Relaxed structures from a DFT study of the Frank partial of vacancy type in BN (F-43m)

They can include metastable forms and reference structures, such as a clean host or a free molecule. Learned potentials proposed many of the starting structures, and made any amorphous part.

A clean dipole's atoms and cell (154 B and 154 N atoms), relaxed in r2SCAN with forces of up to 0.23 eV/Å left:
308
Lattice="14.2306 -13.4012 -1.4198 12.632 13.4012 1.0997 0 0 5.1053" pbc="T T T"
N 21.276 -4.781 -0.282
B 22.743 -4.117 -0.302
N 22.734 -2.501 -0.327
B 19.782 -2.257 -0.333
B 24.223 -1.889 -0.326
B 15.35 -8.92 -0.151
N 15.357 -7.361 -0.153
N 19.818 -7.077 -0.222
B 16.853 -6.776 -0.175
N 16.854 -5.214 -0.176
B 18.334 -4.562 -0.205
N 18.322 -2.987 -0.199
N 12.314 -11.549 -0.138
B 13.831 -11.02 -0.141
N 13.838 -9.46 -0.137
B 10.818 -8.875 -0.105
N 10.84 -7.302 -0.096
B 12.35 -6.86 -0.116
B 7.862 -6.491 -0.051
N 12.367 -5.325 -0.115
B 13.86 -4.831 -0.135
B 9.381 -4.584 -0.051
N 13.858 -3.305 -0.133
B 15.314 -2.765 -0.141
B 10.941 -2.742 -0.098
N 11.056 -1.259 -0.121
N 15.236 -1.253 -0.113
B 12.458 -0.759 -0.133
B 16.607 -0.687 -0.067
N 16.514 0.795 -0.072
N 7.86 -4.893 -0.04
B 4.898 -4.052 -0.009
N 9.409 -3.051 -0.034
N 4.912 -2.43 0.002
B 6.422 -2 0.015
N 1.859 -0.25 0.005
B 4.848 0.308 0.033
B 17.944 1.114 -0.045
N 6.317 -0.193 0.084
B 20.525 0.023 0.811
B 21.995 -2.02 0.941
N 21.998 -0.337 0.887
B 24.956 0.265 0.947
B 20.532 -4.329 0.996
N 20.525 -2.704 0.951
N 26.462 -0.263 0.953
N 10.376 0.728 0.995
N 20.389 2.046 0.997
B 21.897 2.454 0.986
N 21.946 4.093 1.006
N 14.589 -11.545 1.133
B 16.1 -10.996 1.125
N 16.101 -9.426 1.12
B 13.084 -8.938 1.147
B 17.599 -8.84 1.1
N 17.6 -7.258 1.093
B 14.605 -6.864 1.132
B 19.075 -6.612 1.063
N 14.611 -5.322 1.132
N 19.076 -5.02 1.055
B 16.099 -4.75 1.113
N 16.079 -3.217 1.122
B 13.13 -2.799 1.149
B 17.544 -2.574 1.118
N 13.144 -1.273 1.145
N 14.478 0.784 1.148
B 11.726 1.27 1.073
N 11.597 2.781 1.113
N 15.94 2.799 1.148
B 8.56 2.934 1.133
B 17.443 3.153 1.135
B 13.042 3.326 1.126
N 8.535 4.515 1.142
N 17.477 4.674 1.105
N 13.016 4.852 1.123
B 18.999 4.969 1.064
B 10.017 5.189 1.13
B 14.504 5.357 1.12
N 18.997 6.56 1.064
N 10.007 6.755 1.128
N 14.504 6.893 1.111
B 16.014 7.346 1.1
B 11.501 7.358 1.119
N 11.497 8.921 1.112
N 16.021 8.913 1.098
B 13.005 9.473 1.107
N 13 11.034 1.102
B 14.512 11.567 1.103
N 11.567 -9.431 1.159
N 13.099 -7.386 1.15
N 8.597 -7.095 1.21
B 10.1 -6.727 1.194
N 10.116 -5.176 1.203
B 11.63 -4.793 1.172
N 11.657 -3.28 1.167
N 17.393 -1.078 1.215
B 10.412 -0.734 1.16
B 14.536 -0.748 1.157
B 15.865 1.3 1.182
N 7.077 2.156 1.227
N 4.115 4.069 1.239
B 5.591 4.716 1.21
B 7.047 7.012 1.158
N 5.632 -4.644 1.258
B 7.128 -4.283 1.252
N 7.14 -2.625 1.274
N 2.641 -2.374 1.279
B 8.668 -2.425 1.278
B 4.15 -1.862 1.283
N 4.103 -0.243 1.299
B 2.612 0.29 1.284
N 2.62 1.886 1.268
B 4.119 2.467 1.256
N 8.972 -0.985 1.428
B 6.995 0.45 1.374
B 18.508 -0.062 1.52
N 8.398 0.181 1.649
N 19.855 -0.588 2.034
N 22.734 -2.501 2.226
B 19.782 -2.257 2.22
B 24.223 -1.889 2.227
N 24.208 -0.284 2.213
B 22.715 0.248 2.194
B 9.556 1.084 2.206
N 22.666 1.877 2.242
B 24.182 2.394 2.244
N 19.818 -7.076 2.331
N 21.276 -4.78 2.271
B 18.334 -4.562 2.347
B 22.743 -4.117 2.251
B 19.694 2.702 2.32
N 19.727 4.351 2.318
B 21.216 4.703 2.299
N 12.314 -11.549 2.414
B 13.831 -11.02 2.412
N 13.838 -9.46 2.416
B 10.817 -8.875 2.448
B 15.35 -8.92 2.402
N 15.357 -7.361 2.4
B 12.35 -6.86 2.437
B 16.853 -6.776 2.378
N 12.366 -5.324 2.438
N 16.855 -5.214 2.377
B 13.86 -4.831 2.418
N 13.857 -3.305 2.42
N 18.322 -2.987 2.354
B 15.313 -2.764 2.412
N 11.083 -1.265 2.426
N 15.234 -1.253 2.44
B 12.47 -0.761 2.417
N 12.421 0.772 2.373
B 13.8 1.294 2.408
N 9.344 2.558 2.378
N 18.154 2.564 2.417
N 13.774 2.827 2.408
B 10.826 3.214 2.391
B 15.229 3.32 2.415
N 10.774 4.744 2.402
N 15.239 4.839 2.399
B 7.79 4.959 2.434
B 16.746 5.24 2.384
B 12.264 5.33 2.399
N 7.79 6.557 2.427
N 16.754 6.788 2.373
N 12.252 6.873 2.395
B 9.261 7.221 2.408
B 18.263 7.158 2.353
B 13.757 7.407 2.388
N 9.258 8.811 2.395
N 13.757 8.958 2.383
B 10.748 9.418 2.387
B 15.271 9.457 2.377
N 10.739 10.996 2.375
B 12.245 11.558 2.377
N 10.839 -7.301 2.457
B 7.862 -6.491 2.502
N 7.86 -4.895 2.512
B 9.384 -4.592 2.497
B 4.897 -4.052 2.544
N 9.416 -3.07 2.514
B 10.949 -2.747 2.452
B 16.606 -0.688 2.486
N 16.514 0.795 2.48
B 17.944 1.114 2.507
N 4.861 1.96 2.533
B 6.341 2.62 2.508
N 6.334 4.251 2.482
N 4.909 -2.432 2.555
B 6.416 -1.999 2.567
N 1.859 -0.25 2.558
N 6.302 -0.198 2.634
B 0.354 0.278 2.553
B 4.842 0.305 2.585
N 21.998 -0.337 3.439
B 20.525 0.022 3.364
B 20.532 -4.329 3.548
N 20.525 -2.704 3.504
B 21.995 -2.021 3.494
N 26.462 -0.263 3.506
B 24.956 0.265 3.5
N 10.378 0.726 3.545
N 20.389 2.047 3.55
B 21.897 2.454 3.539
N 17.6 -7.258 3.646
B 19.075 -6.612 3.616
N 19.076 -5.02 3.608
B 11.726 1.271 3.625
N 21.946 4.093 3.559
B 18.999 4.969 3.616
N 18.997 6.56 3.616
N 14.589 -11.545 3.685
B 16.1 -10.996 3.678
N 11.567 -9.431 3.712
N 16.101 -9.426 3.672
B 13.084 -8.938 3.7
B 17.599 -8.84 3.653
N 13.099 -7.386 3.703
B 14.605 -6.864 3.684
B 10.1 -6.726 3.748
N 14.611 -5.322 3.685
B 11.629 -4.792 3.726
B 16.099 -4.75 3.666
N 11.656 -3.279 3.722
N 16.079 -3.217 3.675
B 13.129 -2.799 3.703
B 17.544 -2.574 3.671
N 13.142 -1.273 3.702
B 10.426 -0.741 3.683
B 14.535 -0.748 3.712
N 14.478 0.784 3.701
B 15.864 1.3 3.735
N 11.597 2.781 3.666
N 15.94 2.799 3.7
B 8.56 2.933 3.686
B 17.443 3.153 3.688
B 13.042 3.326 3.679
N 8.535 4.515 3.696
N 17.477 4.674 3.658
N 13.016 4.851 3.676
B 10.017 5.189 3.683
B 14.504 5.357 3.673
N 10.007 6.755 3.681
N 14.504 6.893 3.664
B 7.047 7.012 3.71
B 16.014 7.346 3.653
B 11.501 7.358 3.672
N 11.497 8.921 3.664
N 16.021 8.912 3.65
B 13.005 9.473 3.659
N 13 11.034 3.655
B 14.513 11.567 3.655
N 8.597 -7.095 3.763
N 10.116 -5.174 3.758
N 5.632 -4.645 3.811
B 7.127 -4.283 3.805
N 7.142 -2.627 3.825
B 8.679 -2.451 3.807
N 2.641 -2.374 3.832
B 4.15 -1.862 3.836
N 17.393 -1.078 3.767
N 8.991 -1.022 3.821
B 2.612 0.29 3.837
N 2.62 1.886 3.821
N 7.085 2.147 3.779
B 4.118 2.467 3.808
N 4.114 4.07 3.792
B 5.59 4.718 3.763
N 4.103 -0.243 3.854
B 6.995 0.417 3.915
B 18.508 -0.062 4.072
N 8.407 0.105 4.146
N 19.855 -0.588 4.587
B 22.715 0.248 4.747
N 24.208 -0.284 4.766
B 9.56 1.06 4.756
N 22.666 1.877 4.795
B 24.182 2.394 4.797
N 12.419 0.772 4.926
N 9.338 2.542 4.929
B 19.694 2.703 4.873
B 10.825 3.21 4.944
N 19.727 4.351 4.871
B 21.216 4.703 4.852
B 16.746 5.24 4.936
N 16.754 6.788 4.925
N 12.251 6.872 4.948
B 18.263 7.158 4.906
B 13.757 7.406 4.941
N 9.258 8.811 4.948
N 13.757 8.958 4.935
B 10.748 9.418 4.94
B 15.271 9.457 4.93
N 10.739 10.996 4.928
B 12.245 11.558 4.929
B 13.8 1.293 4.961
N 18.154 2.564 4.97
N 13.774 2.826 4.96
B 15.229 3.32 4.968
N 6.334 4.251 5.033
N 10.772 4.741 4.954
N 15.239 4.839 4.951
B 7.79 4.96 4.986
B 12.264 5.329 4.952
N 7.789 6.558 4.98
B 9.261 7.221 4.96
B 0.354 0.278 5.106
N 4.862 1.96 5.085
B 6.342 2.619 5.058

A clean dipole's atoms and cell (154 B and 154 N atoms, net moment 1 μB), relaxed in r2SCAN:
308
Lattice="13.6892 -13.5367 -1.1873 12.883 13.5367 1.2512 0 0 5.1053" pbc="T T T"
B 19.573 -2.382 -0.063
B 15.339 -9.078 0.042
N 15.35 -7.51 0.043
B 16.833 -6.954 0.03
N 16.824 -5.401 0.034
B 18.287 -4.774 0.021
N 21.207 -4.784 0.005
B 5.055 -4.214 0.041
B 22.662 -4.055 0.026
N 18.231 -3.265 0.023
N 5.097 -2.637 0.038
N 22.637 -2.413 0.023
B 2.17 -1.9 0.005
B 24.183 -1.835 0.039
N 2.252 -0.307 -0.008
N 24.239 -0.238 0.044
N 12.255 -11.654 0.063
B 13.788 -11.158 0.058
N 13.831 -9.586 0.053
B 10.868 -8.925 0.064
N 10.903 -7.353 0.066
B 12.389 -6.924 0.063
B 7.966 -6.579 0.063
N 12.409 -5.368 0.069
N 7.99 -5.023 0.068
B 13.88 -4.909 0.06
B 9.48 -4.644 0.086
N 13.889 -3.358 0.067
N 9.518 -3.099 0.111
B 15.336 -2.875 0.057
B 11.004 -2.719 0.097
B 6.591 -2.254 0.067
N 15.367 -1.332 0.072
N 11.069 -1.194 0.111
B 16.801 -0.842 0.084
N 6.662 -0.726 0.093
B 12.535 -0.744 0.087
B 8.075 -0.354 0.262
N 8.381 1.106 0.466
N 7.775 2.339 0.988
N 20.41 -2.726 1.238
N 3.148 1.822 1.227
B 4.693 2.377 1.197
B 9.124 3.253 1.201
N 4.654 4.018 1.195
B 6.098 4.736 1.163
N 9.03 4.753 1.212
B 10.506 5.386 1.24
N 6.099 6.337 1.187
N 10.479 6.935 1.235
B 7.525 7.144 1.198
N 11.971 9.059 1.244
N 13.518 11.139 1.249
N 14.535 -11.699 1.333
B 11.523 -11.093 1.341
N 16.091 -9.598 1.313
N 11.59 -9.504 1.339
B 13.091 -9.044 1.333
B 17.587 -9.026 1.293
N 13.12 -7.476 1.334
N 17.585 -7.436 1.299
N 8.689 -7.166 1.341
B 14.605 -6.992 1.325
B 10.178 -6.777 1.346
B 19.047 -6.756 1.284
N 14.61 -5.438 1.329
N 19.04 -5.189 1.291
B 16.074 -4.923 1.318
N 5.772 -4.804 1.325
B 7.27 -4.43 1.342
B 20.462 -4.362 1.272
N 16.048 -3.388 1.324
B 17.475 -2.862 1.316
N 2.89 -2.467 1.291
B 4.41 -2.029 1.301
B 21.879 -1.91 1.294
B 14.677 -0.803 1.348
N 4.516 -0.377 1.286
N 21.934 -0.172 1.321
B 3.047 0.213 1.264
B 25.032 0.29 1.317
N 14.776 0.737 1.34
B 16.237 1.201 1.338
N 20.707 2.288 1.344
B 22.196 2.619 1.324
N 16.305 2.724 1.323
N 11.991 2.865 1.292
B 17.797 3.111 1.328
B 13.436 3.352 1.299
N 22.262 4.209 1.317
N 17.834 4.652 1.312
N 13.437 4.9 1.281
B 19.331 5.03 1.31
B 14.911 5.364 1.29
N 19.352 6.586 1.306
N 14.924 6.916 1.28
B 16.416 7.349 1.288
B 11.97 7.497 1.25
N 16.44 8.914 1.282
B 13.483 9.572 1.256
N 10.203 -5.221 1.356
B 11.686 -4.814 1.352
N 11.716 -3.271 1.363
N 7.309 -2.881 1.353
B 13.179 -2.823 1.351
B 8.797 -2.514 1.404
N 17.481 -1.362 1.354
N 13.229 -1.278 1.358
B 10.366 -0.651 1.402
N 19.143 0.411 1.379
N 10.516 0.851 1.403
B 11.954 1.322 1.356
N 8.864 -0.981 1.469
B 18.88 -0.992 1.615
B 20.617 0.757 1.747
B 6.896 2.664 2.358
N 6.854 4.294 2.417
B 19.573 -2.389 2.501
N 2.251 -0.307 2.545
B 0.754 0.255 2.536
N 5.478 1.877 2.46
B 2.392 2.358 2.508
N 9.866 2.855 2.522
B 11.289 3.379 2.547
N 11.248 4.911 2.531
B 8.283 5.149 2.474
B 12.714 5.429 2.546
N 8.264 6.718 2.48
N 12.707 6.979 2.537
B 9.733 7.409 2.501
B 14.198 7.466 2.547
N 9.723 8.999 2.497
N 14.216 9.028 2.54
B 15.722 9.487 2.55
B 11.227 9.58 2.512
N 11.238 11.156 2.509
B 12.783 11.686 2.518
N 12.849 13.267 2.511
N 12.255 -11.654 2.617
B 13.788 -11.158 2.611
N 13.831 -9.587 2.606
B 15.339 -9.078 2.595
B 10.868 -8.924 2.617
N 15.35 -7.51 2.595
N 10.903 -7.353 2.619
B 16.833 -6.954 2.582
B 12.389 -6.924 2.615
B 7.966 -6.579 2.617
N 12.409 -5.368 2.621
N 16.824 -5.401 2.587
N 7.99 -5.023 2.621
B 13.88 -4.909 2.613
B 18.287 -4.775 2.574
N 21.207 -4.785 2.556
B 9.48 -4.644 2.639
B 5.055 -4.214 2.593
B 22.663 -4.056 2.578
N 13.889 -3.359 2.619
N 18.231 -3.267 2.577
B 15.336 -2.876 2.61
B 11.004 -2.719 2.65
N 5.097 -2.637 2.59
N 22.639 -2.417 2.575
B 6.591 -2.254 2.62
B 2.17 -1.9 2.558
B 24.188 -1.841 2.592
N 15.365 -1.333 2.624
B 16.794 -0.843 2.638
N 6.662 -0.726 2.646
B 12.536 -0.744 2.64
N 24.254 -0.241 2.596
B 5.364 0.062 2.555
B 22.764 0.322 2.595
N 16.919 0.66 2.625
N 12.639 0.797 2.631
B 18.407 1.016 2.65
B 14.087 1.272 2.615
N 22.896 1.992 2.596
N 18.502 2.538 2.615
N 14.139 2.817 2.586
B 20.01 2.914 2.605
B 15.602 3.272 2.591
N 20.042 4.456 2.593
N 15.629 4.813 2.576
B 21.545 4.806 2.593
B 17.117 5.224 2.582
N 17.137 6.777 2.572
B 18.632 7.17 2.579
N 9.518 -3.099 2.664
N 11.069 -1.193 2.664
B 9.825 1.376 2.687
B 8.075 -0.354 2.815
N 8.381 1.106 3.019
B 20.63 0.756 3.495
N 7.775 2.339 3.541
B 4.693 2.377 3.749
N 4.654 4.018 3.747
B 6.098 4.736 3.716
N 6.099 6.337 3.74
B 7.525 7.144 3.75
B 17.587 -9.026 3.846
B 19.047 -6.756 3.837
N 19.041 -5.19 3.843
B 20.465 -4.364 3.825
N 20.415 -2.737 3.79
N 2.89 -2.467 3.844
B 21.882 -1.915 3.844
N 4.516 -0.377 3.838
B 3.047 0.213 3.817
N 3.148 1.822 3.78
N 11.992 2.865 3.844
B 9.124 3.253 3.754
N 9.03 4.753 3.765
N 13.438 4.9 3.834
B 10.506 5.386 3.793
B 14.911 5.364 3.843
N 10.478 6.935 3.787
N 14.924 6.916 3.832
B 16.416 7.348 3.841
B 11.97 7.497 3.803
N 16.44 8.913 3.834
N 11.971 9.059 3.797
B 13.483 9.572 3.808
N 13.518 11.139 3.802
N 14.537 -11.699 3.886
B 11.517 -11.096 3.894
N 16.091 -9.598 3.866
N 11.587 -9.505 3.891
B 13.09 -9.045 3.886
N 13.119 -7.477 3.887
N 17.585 -7.436 3.851
N 8.688 -7.168 3.894
B 14.605 -6.992 3.878
B 10.178 -6.778 3.899
N 14.61 -5.438 3.882
N 10.202 -5.221 3.908
B 16.074 -4.923 3.871
N 5.771 -4.803 3.878
B 11.686 -4.814 3.905
B 7.27 -4.429 3.894
N 16.047 -3.388 3.877
N 11.716 -3.271 3.916
N 7.309 -2.88 3.906
B 17.474 -2.861 3.87
B 13.18 -2.823 3.904
B 4.41 -2.029 3.854
N 17.479 -1.361 3.905
N 13.229 -1.278 3.911
B 14.677 -0.803 3.903
N 21.942 -0.172 3.87
B 25.032 0.291 3.876
N 19.151 0.413 3.921
N 14.775 0.737 3.896
B 16.236 1.201 3.898
B 11.954 1.322 3.908
N 20.71 2.294 3.868
B 22.198 2.621 3.872
N 16.305 2.724 3.878
B 17.796 3.111 3.883
B 13.436 3.352 3.851
N 22.263 4.21 3.869
N 17.834 4.652 3.867
B 19.331 5.03 3.869
N 19.352 6.586 3.862
B 8.797 -2.514 3.956
N 8.864 -0.981 4.022
B 10.366 -0.651 3.955
N 10.516 0.851 3.956
B 18.889 -0.998 4.139
B 6.896 2.664 4.911
N 5.478 1.877 5.012
N 6.854 4.294 4.969
B 8.283 5.15 5.027
N 8.264 6.719 5.033
B 5.364 0.062 5.108
B 0.755 0.255 5.088
B 22.705 0.341 5.15
N 22.878 1.993 5.149
B 2.392 2.358 5.06
N 14.138 2.817 5.139
N 9.866 2.855 5.074
B 15.601 3.273 5.144
B 11.289 3.379 5.099
N 20.049 4.433 5.146
N 15.628 4.814 5.129
B 21.544 4.801 5.146
N 11.248 4.911 5.084
B 17.116 5.225 5.135
B 12.714 5.429 5.099
N 17.137 6.777 5.125
N 12.707 6.979 5.089
B 18.632 7.172 5.131
B 9.733 7.409 5.054
B 14.198 7.466 5.1
N 9.722 8.999 5.05
N 14.216 9.028 5.093
B 15.722 9.487 5.102
B 11.227 9.58 5.066
N 11.237 11.156 5.062
B 12.783 11.686 5.071
N 12.848 13.267 5.066
N 16.938 0.658 5.177
N 12.637 0.797 5.183
B 18.458 1.012 5.199
B 14.085 1.272 5.168
B 9.825 1.376 5.24
N 18.51 2.531 5.167
B 20.02 2.856 5.157

A clean dipole's atoms and cell (156 B and 156 N atoms), relaxed in r2SCAN with forces of up to 0.21 eV/Å left:
312
Lattice="14.2326 -13.5505 -1.1774 12.6475 13.5505 1.2471 0 0 5.1053" pbc="T T T"
N 14.758 -3.351 0.024
N 10.379 -3.302 0.039
B 11.855 -2.835 0.021
B 16.206 -2.789 0.011
N 11.895 -1.296 -0.013
N 16.102 -1.272 -0.04
B 13.299 -0.779 -0.024
B 9.153 -0.742 0.004
B 14.778 -11.151 0.143
N 14.78 -9.576 0.119
N 10.25 -9.501 0.117
B 11.763 -9.042 0.112
B 16.288 -9.003 0.11
N 11.788 -7.471 0.092
N 16.287 -7.427 0.089
B 13.29 -6.979 0.083
B 17.776 -6.801 0.083
B 8.81 -6.726 0.088
N 13.299 -5.424 0.061
N 8.826 -5.178 0.085
N 17.77 -5.231 0.065
B 14.779 -4.893 0.052
B 10.344 -4.819 0.063
N 22.205 -4.749 0.122
B 19.249 -4.549 0.072
B 5.821 -4.257 0.088
N 19.229 -2.978 0.052
N 5.845 -2.614 0.106
B 7.386 -2.425 0.124
B 2.835 -1.869 0.089
N 2.793 -0.255 0.103
B 1.294 0.278 0.08
N 13.257 -11.698 0.153
N 23.674 -2.492 0.157
B 20.703 -2.225 0.179
N 25.158 -0.29 0.163
B 23.657 0.241 0.183
B 5.716 0.439 0.192
N 7.708 -0.991 0.266
N 20.763 -0.567 0.357
N 7.128 0.173 0.478
B 19.395 -0.074 0.872
B 8.294 1.077 1.038
N 18.272 -1.088 1.177
B 15.392 -0.766 1.236
N 11.182 0.765 1.202
N 15.337 0.776 1.217
B 12.569 1.292 1.221
B 16.736 1.288 1.192
N 8.074 2.546 1.209
N 12.513 2.842 1.238
N 16.839 2.789 1.231
B 18.351 3.127 1.245
B 9.559 3.212 1.231
B 13.956 3.36 1.243
N 11.073 -5.369 1.344
N 15.531 -5.379 1.336
B 12.562 -4.903 1.331
B 17.012 -4.776 1.331
N 12.57 -3.359 1.305
N 16.978 -3.237 1.302
B 9.676 -2.759 1.315
B 14.024 -2.845 1.292
B 18.444 -2.578 1.289
N 9.826 -1.275 1.274
N 13.992 -1.298 1.257
B 11.221 -0.777 1.258
N 3.558 1.941 1.329
B 5.05 2.6 1.316
N 5.041 4.219 1.287
N 18.398 4.645 1.281
N 9.497 4.746 1.253
B 6.506 4.933 1.261
N 13.948 4.906 1.262
B 19.932 4.919 1.323
B 10.982 5.357 1.262
B 15.431 5.383 1.27
N 6.506 6.519 1.264
N 19.941 6.495 1.329
N 10.962 6.913 1.28
N 15.441 6.933 1.289
B 7.975 7.209 1.279
B 16.947 7.348 1.304
B 12.458 7.481 1.288
N 16.961 8.927 1.32
N 12.455 9.048 1.304
B 9.452 9.453 1.309
B 13.965 9.58 1.312
N 13.967 11.155 1.324
B 10.942 11.658 1.329
N 15.532 -11.675 1.426
B 12.496 -11.162 1.423
N 12.512 -9.585 1.396
N 17.038 -9.501 1.393
B 14.028 -9.061 1.388
B 9.52 -8.899 1.381
B 18.526 -8.861 1.382
N 14.038 -7.494 1.366
N 9.545 -7.318 1.37
N 18.523 -7.27 1.365
B 11.051 -6.916 1.362
B 15.536 -6.937 1.358
B 19.993 -6.581 1.362
N 19.994 -4.998 1.359
N 6.557 -4.872 1.362
B 8.095 -4.588 1.365
B 21.456 -4.295 1.403
N 8.134 -3.07 1.372
N 21.447 -2.681 1.444
N 3.597 -2.433 1.367
B 5.115 -1.985 1.39
B 22.928 -2.001 1.445
N 0.539 -0.268 1.359
N 5.011 -0.213 1.449
B 3.539 0.295 1.39
B 25.911 0.26 1.427
N 21.323 1.986 1.392
B 22.85 2.429 1.39
N 22.927 -0.336 1.493
B 21.442 0.072 1.567
N 9.123 0.719 2.381
B 18.824 1.091 2.422
N 11.893 -1.296 2.544
N 16.102 -1.272 2.512
B 13.298 -0.779 2.531
B 9.166 -0.749 2.53
B 17.479 -0.702 2.458
N 13.261 0.776 2.503
N 17.387 0.782 2.451
B 10.478 1.265 2.458
B 14.659 1.293 2.499
N 19.064 2.534 2.515
N 10.336 2.781 2.503
N 14.673 2.84 2.514
B 7.287 2.918 2.514
B 11.776 3.341 2.517
B 16.133 3.32 2.516
N 7.254 4.492 2.528
N 16.158 4.845 2.541
N 11.735 4.882 2.535
B 8.737 5.185 2.535
B 13.211 5.419 2.543
N 11.788 -7.471 2.644
N 16.287 -7.427 2.642
B 13.29 -6.979 2.636
B 17.776 -6.801 2.636
B 8.809 -6.725 2.642
N 13.299 -5.424 2.614
N 8.826 -5.176 2.64
N 17.77 -5.231 2.617
B 14.779 -4.893 2.604
B 10.343 -4.819 2.617
B 19.249 -4.549 2.624
B 5.82 -4.257 2.64
N 14.758 -3.351 2.577
N 10.379 -3.301 2.595
N 19.229 -2.978 2.605
B 11.855 -2.834 2.576
B 16.206 -2.789 2.564
B 2.835 -1.869 2.642
B 1.294 0.278 2.634
N 5.797 2.122 2.592
B 2.81 2.453 2.598
B 20.615 2.658 2.615
N 20.667 4.294 2.618
B 17.667 5.222 2.559
N 8.724 6.754 2.552
N 17.682 6.768 2.579
N 13.205 6.974 2.56
B 19.199 7.101 2.6
B 10.21 7.391 2.561
B 14.703 7.475 2.569
N 10.202 8.97 2.58
N 14.713 9.044 2.586
B 16.224 9.509 2.598
B 11.703 9.557 2.585
N 11.695 11.136 2.6
B 13.208 11.691 2.601
N 13.257 -11.698 2.706
B 14.778 -11.151 2.696
N 14.78 -9.576 2.672
N 10.25 -9.501 2.669
B 11.763 -9.042 2.664
B 16.288 -9.003 2.663
N 22.205 -4.749 2.675
N 5.847 -2.616 2.658
N 23.674 -2.492 2.71
B 7.396 -2.447 2.654
B 20.703 -2.225 2.731
N 7.724 -1.023 2.668
N 2.793 -0.255 2.658
N 25.158 -0.29 2.715
B 23.657 0.241 2.735
B 5.714 0.41 2.733
N 23.618 1.862 2.683
N 20.763 -0.567 2.909
N 7.135 0.106 2.975
B 19.395 -0.074 3.425
B 8.299 1.055 3.589
N 18.272 -1.088 3.73
B 16.736 1.288 3.745
B 14.024 -2.846 3.844
B 18.444 -2.578 3.842
N 9.8 -1.27 3.832
N 13.994 -1.299 3.81
B 11.21 -0.775 3.813
B 15.393 -0.766 3.789
N 11.181 0.765 3.755
N 15.338 0.776 3.77
B 12.569 1.291 3.774
N 8.069 2.532 3.76
N 12.512 2.842 3.791
N 16.839 2.789 3.783
B 18.351 3.128 3.798
B 9.559 3.208 3.783
B 13.956 3.359 3.796
N 5.041 4.219 3.838
N 18.398 4.645 3.834
N 9.496 4.743 3.806
B 6.506 4.934 3.813
N 13.948 4.906 3.814
B 10.981 5.356 3.815
B 15.431 5.383 3.822
N 6.505 6.519 3.817
N 10.961 6.913 3.833
N 15.441 6.933 3.842
B 7.975 7.209 3.832
B 12.458 7.481 3.841
N 12.512 -9.585 3.949
N 17.038 -9.501 3.946
B 14.027 -9.061 3.941
B 9.52 -8.899 3.934
B 18.526 -8.862 3.935
N 14.037 -7.494 3.919
N 9.545 -7.319 3.922
N 18.523 -7.27 3.918
B 11.052 -6.916 3.914
B 15.536 -6.937 3.911
B 19.993 -6.582 3.915
N 11.073 -5.369 3.896
N 15.531 -5.379 3.889
N 19.994 -4.999 3.912
N 6.557 -4.87 3.915
B 12.562 -4.903 3.884
B 17.012 -4.776 3.883
B 8.091 -4.58 3.922
N 12.571 -3.36 3.857
N 16.978 -3.237 3.855
N 8.128 -3.051 3.93
B 9.669 -2.754 3.87
N 3.599 -2.431 3.919
B 5.12 -1.985 3.944
N 0.538 -0.268 3.911
B 3.544 0.298 3.943
N 3.559 1.941 3.881
N 21.323 1.986 3.944
B 22.85 2.429 3.943
B 5.051 2.599 3.866
B 19.932 4.919 3.876
N 19.941 6.496 3.882
B 16.947 7.347 3.856
N 16.961 8.927 3.872
N 12.455 9.048 3.857
B 9.452 9.453 3.862
B 13.965 9.58 3.864
N 13.967 11.155 3.877
B 10.942 11.658 3.882
N 15.533 -11.675 3.979
B 12.496 -11.162 3.976
B 21.456 -4.295 3.956
N 21.447 -2.681 3.997
B 22.928 -2.001 3.997
N 22.927 -0.336 4.046
N 5.025 -0.209 4.004
B 25.911 0.26 3.98
B 21.442 0.072 4.12
N 9.121 0.72 4.937
B 17.479 -0.702 5.011
N 17.387 0.782 5.004
B 18.824 1.091 4.975
B 10.477 1.264 5.01
N 13.261 0.776 5.055
B 14.659 1.293 5.052
N 5.79 2.131 5.146
N 19.064 2.534 5.068
N 10.335 2.781 5.056
N 14.673 2.84 5.067
B 7.286 2.919 5.066
B 11.776 3.341 5.069
B 16.133 3.32 5.068
N 7.254 4.493 5.079
N 16.158 4.846 5.094
N 11.735 4.882 5.088
B 8.737 5.185 5.087
B 17.668 5.222 5.111
B 13.211 5.419 5.095
N 8.724 6.754 5.104
N 17.683 6.769 5.132
N 13.205 6.974 5.113
B 10.21 7.391 5.113
B 14.704 7.475 5.122
N 10.202 8.97 5.133
N 14.714 9.045 5.138
B 11.703 9.557 5.138
N 23.618 1.862 5.236
B 2.811 2.453 5.15
B 20.615 2.658 5.168
N 20.667 4.294 5.171
B 19.199 7.102 5.152
B 16.225 9.509 5.15
N 11.695 11.136 5.153
B 13.208 11.691 5.154

The stacking fault alone (6 B and 6 N atoms), relaxed in r2SCAN:
12
Lattice="2.2107 0 1.2763 -0.7369 12.5432 1.2763 0 0 2.5527" pbc="T T T"
B 1.105 4.447 1.276
B -0.369 8.616 1.276
N -0.369 10.179 1.276
B 0.368 0.265 2.553
N 0.368 1.84 2.553
B 1.842 2.364 2.553
N 1.842 3.926 2.553
B 0.368 6.532 2.553
N 0.368 8.096 2.553
N 1.105 6.011 3.829
B 1.105 10.704 3.829
N 1.105 12.28 3.829
